Relaxed structures from a DFT study of the aqueous equilibrium [Y(H2O)8]³⁺ + C6H4O2²⁻ ⇌ [Y(C6H4O2)(H2O)6]⁺ + 2 H2O; ligand, in any protonation state: catecholate

They can include metastable forms and fragments. Learned potentials proposed many of the starting structures.

A dissolved species (6 C, 16 H, 8 O and 1 Y atoms, charge +1, singlet), relaxed in B3LYP-D4 in a continuum of water:
31
pbc="F F F"
Y 0.063 0.89 0.767
O -0.314 0.398 -1.378
C -0.175 -0.881 -1.754
C -0.42 -1.345 -3.054
C -0.251 -2.705 -3.375
C 0.165 -3.607 -2.393
C 0.414 -3.158 -1.084
C 0.25 -1.807 -0.746
O 0.466 -1.31 0.477
H -0.745 -0.63 -3.815
H -0.448 -3.049 -4.394
H 0.298 -4.665 -2.637
H 0.74 -3.857 -0.308
O 2.486 0.803 0.967
O 0.388 -0.176 2.981
O 1.12 2.88 -0.231
O -2.105 0.073 1.526
O -1.67 2.517 0.071
O 0.024 2.597 2.539
H 2.843 0.01 1.395
H 2.956 1.553 1.366
H 1.088 0.188 3.546
H 0.658 -1.089 2.789
H 1.834 2.717 -0.866
H 0.472 3.429 -0.703
H -2.119 -0.847 1.834
H -2.835 0.146 0.892
H -2.136 2.251 -0.738
H -2.366 2.732 0.711
H -0.506 2.431 3.335
H -0.176 3.51 2.28

A dissolved species (6 C, 14 H, 7 O and 1 Y atoms, charge +1, singlet), relaxed in B3LYP-D4 in a continuum of water:
28
pbc="F F F"
Y 0.15 1.204 0.466
O 0.453 -0.942 0.97
C 0.06 -1.846 0.06
C 0.198 -3.231 0.223
C -0.242 -4.117 -0.777
C -0.821 -3.618 -1.947
C -0.966 -2.23 -2.126
C -0.533 -1.335 -1.138
O -0.635 -0.002 -1.238
H 0.652 -3.611 1.144
H -0.128 -5.195 -0.634
H -1.164 -4.303 -2.727
H -1.418 -1.83 -3.038
O -2.066 1.67 1.243
O 0.454 1.097 2.858
O -0.519 2.764 -1.266
O 2.412 1.173 -0.282
O 0.977 3.442 1.071
H -2.372 1.251 2.064
H -2.802 1.592 0.615
H 0.78 0.256 3.215
H 0.869 1.798 3.384
H -0.699 2.337 -2.119
H -0.016 3.568 -1.467
H 2.812 1.954 -0.696
H 2.731 0.408 -0.787
H 0.363 4.192 1.033
H 1.472 3.554 1.898

A dissolved species (6 C, 18 H, 9 O and 1 Y atoms, charge +1, singlet), relaxed in B3LYP-D4 in a continuum of water:
34
pbc="F F F"
Y -0.947 0.514 -0.378
O -0.21 -1.384 0.686
C 1.109 -1.499 0.888
C 1.714 -2.64 1.436
C 3.106 -2.696 1.625
C 3.904 -1.607 1.266
C 3.314 -0.456 0.716
C 1.928 -0.383 0.521
O 1.307 0.685 0.002
H 1.08 -3.487 1.714
H 3.558 -3.596 2.053
H 4.988 -1.645 1.41
H 3.93 0.404 0.432
O -2.744 -1.153 -0.394
O -0.196 2.514 1.076
O -1.744 0.302 2.017
O -0.083 -0.906 -2.192
O -2.414 0.711 -2.43
O -0.104 2.215 -1.948
O -2.82 2.088 -0.084
H -2.561 -1.842 0.265
H -3.65 -0.854 -0.217
H 0.702 2.144 0.91
H -0.214 3.372 0.625
H -1.181 -0.5 2.067
H -1.294 0.973 2.554
H 0.777 -1.317 -2.011
H 0.011 -0.485 -3.061
H -1.971 1.106 -3.197
H -2.761 -0.138 -2.746
H -0.579 3.06 -1.996
H 0.812 2.446 -1.727
H -3.208 2.151 0.803
H -3.558 1.904 -0.686

A dissolved species (6 C, 12 H, 6 O and 1 Y atoms, charge +1, singlet), relaxed in B3LYP-D4 in a continuum of water:
25
pbc="F F F"
Y 0.841 -0.949 0.919
O -0.691 -0.87 -0.661
C -1.081 0.35 -1.068
C -2.036 0.576 -2.066
C -2.388 1.888 -2.432
C -1.783 2.978 -1.8
C -0.822 2.766 -0.794
C -0.463 1.466 -0.419
O 0.446 1.179 0.528
H -2.504 -0.283 -2.555
H -3.135 2.05 -3.213
H -2.054 3.999 -2.083
H -0.343 3.612 -0.293
O 0.169 -3.252 0.998
O 2.482 -1.529 -0.695
O 2.856 -0.266 2.026
O -0.256 -0.875 3.018
H 3.523 0.244 1.538
H -0.35 -3.62 0.264
H -0.701 -1.662 3.374
H 2.207 -1.922 -1.539
H 3.305 -1.978 -0.444
H -0.816 -0.118 3.253
H 0.805 -3.943 1.246
H 2.789 0.158 2.897

A dissolved species with 12 outer waters (6 C, 40 H, 20 O and 1 Y atoms, charge +1, singlet), relaxed in B3LYP-D4 in a continuum of water:
67
pbc="F F F"
Y -0.055 0.109 0.519
O 0.076 -0.576 -1.635
C 0.459 -1.83 -1.906
C 0.777 -2.287 -3.193
C 1.189 -3.616 -3.395
C 1.286 -4.491 -2.311
C 0.976 -4.043 -1.015
C 0.568 -2.722 -0.8
O 0.273 -2.222 0.413
H 0.696 -1.594 -4.035
H 1.431 -3.959 -4.404
H 1.605 -5.525 -2.465
H 1.054 -4.718 -0.157
O 2.277 -0.225 0.993
O -0.21 -0.801 2.797
O 1.176 2.005 -0.699
O -2.343 -0.668 0.882
O -1.571 1.649 -0.496
O 0.253 1.926 2.08
H 2.408 -0.993 1.597
H 2.837 0.526 1.321
H -0.479 -0.196 3.521
H 0.552 -1.321 3.106
H 2.154 1.986 -0.811
H 0.834 1.981 -1.617
H -2.334 -1.598 1.218
H -2.825 -0.712 0.013
H -2.028 1.532 -1.356
H -2.045 2.353 0.003
H -0.241 1.888 2.929
H 0.199 2.848 1.744
O 3.904 1.818 -1.168
H 3.903 0.864 -1.429
H 4.315 2.308 -1.894
O 0.067 4.266 0.651
H 0.404 3.618 -0.004
H -0.904 4.167 0.639
O -3.385 1.263 2.545
H -3.094 0.527 1.949
H -4.3 1.062 2.793
O 3.58 -0.892 -1.38
H 2.931 -1.236 -2.015
H 3.069 -0.77 -0.547
O 1.985 -2.552 2.376
H 1.35 -2.635 1.605
H 2.56 -3.33 2.353
O -1.273 1.27 4.25
H -1.397 1.582 5.158
H -2.155 1.302 3.804
O -2.578 1.222 -3.043
H -3.097 1.935 -3.445
H -1.646 1.34 -3.355
O 3.87 1.876 1.589
H 4.015 2.026 0.627
H 3.337 2.63 1.884
O -2.747 3.526 1.103
H -3.541 3.947 0.742
H -3.073 2.802 1.691
O -1.903 -3.306 1.466
H -1.744 -3.509 2.399
H -1.018 -3.003 1.11
O -3.539 -0.918 -1.538
H -3.262 -0.189 -2.136
H -4.507 -0.885 -1.529
O 0.108 1.388 -3.288
H 0.675 1.25 -4.06
H 0.144 0.53 -2.747

A dissolved species with 12 outer waters (6 C, 42 H, 21 O and 1 Y atoms, charge +1, singlet), relaxed in B3LYP-D4 in a continuum of water:
70
pbc="F F F"
Y -0.286 -0.316 -0.36
O 0.964 -2.114 0.41
C 2.153 -1.836 0.975
C 3.015 -2.824 1.467
C 4.239 -2.475 2.06
C 4.605 -1.131 2.166
C 3.751 -0.13 1.675
C 2.529 -0.466 1.079
O 1.693 0.45 0.553
H 2.716 -3.873 1.378
H 4.901 -3.259 2.438
H 5.556 -0.853 2.628
H 4.03 0.925 1.744
O -1.867 -2.115 -0.035
O 1.345 2.842 1.745
O -0.835 -0.338 2.028
O 1.169 -0.936 -2.211
O -1.635 -0.632 -2.405
O 0.213 1.795 -1.565
O -2.14 1.17 -0.021
H -1.667 -2.643 0.767
H -2.841 -1.938 -0.012
H 1.527 1.964 1.314
H 0.8 3.33 1.088
H -0.663 -1.179 2.484
H -0.616 0.392 2.654
H 2.152 -0.948 -2.093
H 1.011 -0.486 -3.054
H -1.317 -0.053 -3.142
H -1.519 -1.571 -2.715
H -0.071 2.62 -1.095
H 1.186 1.896 -1.663
H -2.445 1.52 0.849
H -2.931 1.068 -0.59
O -4.083 0.342 -1.805
H -3.275 -0.07 -2.203
H -4.574 0.755 -2.53
O 0.746 -4.047 -1.415
H 0.505 -4.856 -0.94
H 0.859 -3.351 -0.706
O -0.629 -3.228 2.181
H 0.084 -2.952 1.537
H -0.446 -4.149 2.417
O -2.689 4.689 0.895
H -2.84 3.888 1.453
H -3.407 4.681 0.243
O -2.825 2.37 2.346
H -3.57 2.078 2.892
H -2.01 2.246 2.895
O 3.883 -0.781 -1.923
H 4.086 -1.167 -1.056
H 3.791 0.183 -1.742
O -1.18 -3.183 -3.167
H -1.957 -3.752 -3.06
H -0.512 -3.531 -2.52
O -0.415 1.911 3.495
H 0.288 2.338 2.923
H -0.122 1.987 4.415
O -4.56 -1.66 -0.014
H -4.84 -1.283 0.834
H -4.575 -0.905 -0.648
O -0.586 1.21 -4.112
H -0.311 1.63 -3.263
H -1.216 1.824 -4.518
O -0.279 4.08 -0.182
H -1.173 4.334 0.169
H 0.079 4.878 -0.599
O 2.988 1.761 -1.321
H 3.467 2.539 -0.999
H 2.575 1.333 -0.514
